Relaxed surfaces of Al3CuSiCs (P4/nmm)

Miller indices refer to the conventional cell with roughly a = 4.1 Å, c = 15.2 Å. A slab's termination, or an adsorbate's site, needn't be the most stable one. Unless it was free, the lattice is the bulk crystal's, which may come from another functional.

A (001) slab (6 Al, 2 Cs, 2 Cu and 2 Si atoms), relaxed in r2SCAN+rVV10:
12
Lattice="4.1141 0 0 0 4.1141 0 0 0 28.8394" pbc="T T F"
Cs 1.029 1.029 8.079
Si 3.086 3.086 10.067
Al 3.086 1.029 11.58
Al 1.029 3.086 11.58
Cu 1.029 1.029 13.008
Al 3.086 1.029 14.42
Al 1.029 3.086 14.42
Cu 3.086 3.086 15.831
Al 3.086 1.029 17.26
Al 1.029 3.086 17.26
Si 1.029 1.029 18.773
Cs 3.086 3.086 20.761

A (101) slab (18 Al, 6 Cs, 6 Cu and 6 Si atoms), relaxed in r2SCAN+rVV10:
36
Lattice="4.1141 0 0 0 15.7996 0 0 0 28.5806" pbc="T T F"
Si 1.029 11.151 7.983
Al 3.086 12.292 8.571
Cs 3.086 8.467 8.813
Al 3.086 14.725 9.732
Cu 1.029 0.242 10.053
Cs 1.029 4.435 10.287
Al 3.086 1.466 10.399
Al 1.029 11.369 10.492
Cu 3.086 12.697 11.091
Al 1.029 14.061 11.531
Si 1.029 9.163 11.821
Al 3.086 10.584 12.346
Al 1.029 1.066 12.371
Si 3.086 2.565 12.675
Cs 3.086 6.707 13.282
Al 3.086 13.524 13.435
Cu 1.029 14.882 13.874
Al 3.086 0.477 14.304
Al 1.029 9.966 14.277
Cu 3.086 11.361 14.707
Al 1.029 12.719 15.146
Cs 1.029 3.736 15.299
Si 1.029 7.878 15.906
Al 3.086 9.377 16.209
Al 1.029 15.659 16.234
Si 3.086 1.28 16.759
Al 3.086 12.182 17.049
Cu 1.029 13.546 17.49
Al 3.086 14.874 18.088
Al 1.029 8.977 18.181
Cs 3.086 6.009 18.294
Cu 3.086 10.201 18.528
Al 1.029 11.518 18.848
Cs 1.029 1.976 19.767
Al 1.029 13.951 20.01
Si 3.086 15.092 20.598
